Relaxed surfaces of SnBaAu2Se4 (Pban)

Miller indices refer to the conventional cell with roughly a = 8.3 Å, b = 8.1 Å, c = 7.0 Å. A slab's termination, or an adsorbate's site, needn't be the most stable one. Unless it was free, the lattice is the bulk crystal's, which may come from another functional.

A (010) slab (8 Au, 4 Ba, 16 Se and 4 Sn atoms), relaxed in r2SCAN:
32
Lattice="6.9284 0 0 0 8.2751 0 0 0 31.4373" pbc="T T F"
Se 5.498 1.605 7.858
Se 1.43 6.67 7.858
Sn 0 0 9.243
Au 3.56 1.491 9.331
Au 3.368 6.785 9.331
Ba 0 4.138 9.507
Se 1.561 1.456 10.729
Se 5.367 6.819 10.729
Se 5.418 2.642 12.172
Se 1.51 5.633 12.172
Ba 0 0 13.547
Au 3.465 2.678 13.618
Sn 0 4.138 13.643
Au 3.464 5.597 13.618
Se 1.518 2.613 15.068
Se 5.41 5.663 15.068
Se 5.41 1.525 16.369
Se 1.518 6.75 16.369
Sn 0 0 17.795
Au 3.464 1.46 17.82
Au 3.465 6.815 17.82
Ba 0 4.138 17.89
Se 1.51 1.496 19.266
Se 5.418 6.78 19.266
Se 5.367 2.681 20.708
Se 1.561 5.594 20.708
Ba 0 0 21.93
Au 3.368 2.647 22.107
Au 3.56 5.628 22.107
Sn 0 4.138 22.194
Se 1.43 2.532 23.579
Se 5.498 5.743 23.579
